Relaxed structures: Ta4MoSSe9

One point defect at a time was put into Ta4MoSSe9: S-on-Se antisite (site 1 of 9); S-on-Se antisite (site 2 of 9). The perfect cell has 45 atoms. Its lattice was held, and the atoms relaxed.

Ta4MoSSe9 (R3m), relaxed in r2SCAN+D3(BJ):
{"group": "R3m", "cell": {"a": 3.409, "c": 95.882}, "sites": [["Mo", "3a", 0, 0, 0.4009], ["S", "3a", 0, 0, 0.8844], ["Se", "3a", 0, 0, 0.0507], ["Se", "3a", 0, 0, 0.0845], ["Se", "3a", 0, 0, 0.2493], ["Se", "3a", 0, 0, 0.2843], ["Se", "3a", 0, 0, 0.4501], ["Se", "3a", 0, 0, 0.485], ["Se", "3a", 0, 0, 0.65], ["Se", "3a", 0, 0, 0.6849], ["Se", "3a", 0, 0, 0.8511], ["Ta", "3a", 0, 0, 0.0008], ["Ta", "3a", 0, 0, 0.2021], ["Ta", "3a", 0, 0, 0.6001], ["Ta", "3a", 0, 0, 0.8009]]}

A neutral S-on-Se antisite (site 1 of 9) in Ta4MoSSe9 (R3m), 45-atom cell, relaxed in r2SCAN+D3(BJ):
45
Lattice="5.1142 2.9527 0 5.1142 -2.9527 0 1.7047 -0.9842 -31.9607" pbc="T T T"
Ta 1.704 -0.984 -31.884
Ta 5.113 -0.984 -31.884
Ta 8.523 -0.984 -31.884
Se 5.113 -2.953 -30.21
Se 3.409 0 -30.21
Se 6.818 0 -30.21
Se 1.705 -0.984 -27.084
Se 5.114 -0.984 -27.084
Se 8.524 -0.984 -27.084
Mo 3.41 -1.969 -25.466
Mo 6.819 -1.968 -25.466
Mo 5.114 0.984 -25.466
Se 1.705 -0.984 -23.846
Se 5.114 -0.984 -23.846
Se 8.524 -0.984 -23.846
Se 6.819 -1.968 -20.742
Se 5.116 0.985 -20.742
Se 8.524 0.983 -20.742
Ta 5.115 -2.953 -19.068
Ta 3.41 0 -19.072
Ta 6.82 0 -19.068
Se 3.41 -1.966 -17.394
Se 6.822 -1.97 -17.394
Se 5.113 0.983 -17.394
Se 5.114 -2.953 -14.303
Se 6.819 0 -14.303
S 3.41 0 -14.139
Ta 1.725 -0.972 -12.611
Ta 5.095 -0.973 -12.611
Ta 8.523 -1.007 -12.611
S 5.114 -2.953 -11.124
S 3.41 0 -11.073
S 6.819 0 -11.124
Se 5.115 -0.985 -8.066
Se 8.523 -0.982 -8.066
Se 6.817 1.968 -8.066
Ta 3.409 -1.965 -6.394
Ta 6.821 -1.97 -6.394
Ta 5.111 0.983 -6.394
Se 5.115 -0.985 -4.717
Se 8.523 -0.983 -4.717
Se 6.818 1.968 -4.717
Se 3.409 -1.968 -1.597
Se 6.818 -1.968 -1.597
Se 5.113 0.984 -1.597

A neutral S-on-Se antisite (site 1 of 9) in Ta4MoSSe9 (R3m), 45-atom cell, relaxed in rVV10:
45
Lattice="5.188 2.9953 0 5.1881 -2.9953 0 1.7292 -0.9985 -32.188" pbc="T T T"
Ta 1.728 -0.999 -32.11
Ta 5.187 -0.999 -32.11
Ta 8.646 -0.999 -32.11
Se 5.187 -2.995 -30.402
Se 3.458 0 -30.402
Se 6.916 0 -30.402
Se 1.729 -0.999 -27.295
Se 5.188 -0.999 -27.295
Se 8.647 -0.999 -27.295
Mo 3.459 -1.997 -25.646
Mo 6.917 -1.997 -25.646
Mo 5.188 0.998 -25.646
Se 1.729 -0.999 -23.993
Se 5.188 -0.999 -23.993
Se 8.647 -0.999 -23.993
Se 6.917 -1.996 -20.905
Se 5.19 0.999 -20.905
Se 8.648 0.997 -20.905
Ta 5.189 -2.995 -19.197
Ta 3.46 0 -19.202
Ta 6.918 0 -19.197
Se 3.46 -1.993 -17.49
Se 6.921 -1.999 -17.49
Se 5.186 0.997 -17.49
Se 5.188 -2.995 -14.425
Se 6.918 0 -14.425
S 3.459 0 -14.248
Ta 1.75 -0.987 -12.698
Ta 5.168 -0.987 -12.698
Ta 8.647 -1.023 -12.698
S 5.188 -2.996 -11.191
S 6.918 0 -11.191
S 3.459 0 -11.136
Se 5.189 -0.999 -8.153
Se 8.646 -0.997 -8.153
Se 6.916 1.996 -8.153
Ta 3.458 -1.995 -6.449
Ta 6.918 -1.998 -6.449
Ta 5.186 0.998 -6.448
Se 5.188 -0.999 -4.737
Se 8.646 -0.998 -4.737
Se 6.916 1.997 -4.737
Se 3.458 -1.997 -1.629
Se 6.916 -1.997 -1.629
Se 5.187 0.998 -1.629

A neutral S-on-Se antisite (site 2 of 9) in Ta4MoSSe9 (R3m), 45-atom cell, relaxed in r2SCAN+D3(BJ):
45
Lattice="5.1142 2.9527 0 5.1142 -2.9527 0 1.7047 -0.9842 -31.9607" pbc="T T T"
Ta 1.723 -0.973 -31.841
Ta 5.094 -0.973 -31.841
Ta 8.523 -1.007 -31.841
S 3.408 0 -30.338
Se 5.113 -2.953 -30.171
Se 6.818 0 -30.171
Se 1.708 -0.982 -27.109
Se 5.111 -0.982 -27.109
Se 8.524 -0.988 -27.109
Mo 6.818 -1.968 -25.491
Mo 5.116 0.985 -25.491
Mo 8.524 0.983 -25.491
Se 1.706 -0.984 -23.872
Se 5.114 -0.984 -23.872
Se 8.524 -0.985 -23.872
Se 3.41 -1.969 -20.773
Se 6.82 -1.969 -20.773
Se 5.115 0.984 -20.773
Ta 5.115 -2.953 -19.101
Ta 3.411 0 -19.101
Ta 6.82 0 -19.101
Se 3.41 -1.969 -17.425
Se 6.82 -1.969 -17.425
Se 5.115 0.984 -17.425
Se 5.115 -2.953 -14.271
Se 3.41 0 -14.271
Se 6.82 0 -14.271
Ta 1.705 -0.983 -12.575
Ta 5.116 -0.985 -12.575
Ta 8.524 -0.985 -12.575
S 5.114 -2.953 -11.081
S 3.411 0 -11.081
S 6.82 0.001 -11.081
Se 1.704 -0.984 -8.044
Se 5.114 -0.984 -8.044
Se 8.523 -0.984 -8.044
Ta 3.409 -1.968 -6.371
Ta 6.818 -1.968 -6.369
Ta 5.114 0.984 -6.371
Se 5.113 -0.984 -4.695
Se 8.524 -0.984 -4.695
Se 6.818 1.968 -4.695
Se 6.818 -1.968 -1.593
Se 3.408 -1.968 -1.547
Se 5.113 0.984 -1.547

A neutral S-on-Se antisite (site 2 of 9) in Ta4MoSSe9 (R3m), 45-atom cell, relaxed in rVV10:
45
Lattice="5.188 2.9953 0 5.1881 -2.9953 0 1.7292 -0.9985 -32.188" pbc="T T T"
Ta 1.748 -0.987 -32.066
Ta 5.166 -0.987 -32.066
Ta 8.645 -1.022 -32.066
S 3.457 0 -30.543
Se 6.916 0 -30.362
Se 10.375 0 -30.362
Se 1.733 -0.996 -27.325
Se 5.184 -0.996 -27.325
Se 8.647 -1.003 -27.325
Mo 6.916 -1.996 -25.675
Mo 5.19 0.999 -25.675
Mo 8.647 0.996 -25.675
Se 1.73 -0.998 -24.023
Se 5.187 -0.998 -24.023
Se 8.647 -1 -24.023
Se 3.46 -1.997 -20.939
Se 6.919 -1.997 -20.939
Se 5.189 0.998 -20.939
Ta 5.189 -2.995 -19.233
Ta 3.46 0 -19.233
Ta 6.919 0 -19.233
Se 3.46 -1.997 -17.524
Se 6.919 -1.997 -17.524
Se 5.189 0.998 -17.524
Se 5.189 -2.995 -14.389
Se 3.459 0 -14.389
Se 6.918 0 -14.389
Ta 1.73 -0.998 -12.658
Ta 5.189 -0.999 -12.658
Ta 8.647 -0.999 -12.658
S 5.189 -2.996 -11.143
S 3.459 0 -11.143
S 6.918 0 -11.143
Se 1.729 -0.998 -8.126
Se 5.188 -0.998 -8.126
Se 8.646 -0.998 -8.126
Ta 3.458 -1.997 -6.42
Ta 6.916 -1.997 -6.418
Ta 5.187 0.999 -6.42
Se 5.186 -0.998 -4.71
Se 8.647 -0.998 -4.71
Se 6.916 1.996 -4.71
Se 6.916 -1.997 -1.626
Se 5.187 0.998 -1.577
Se 8.645 0.999 -1.577
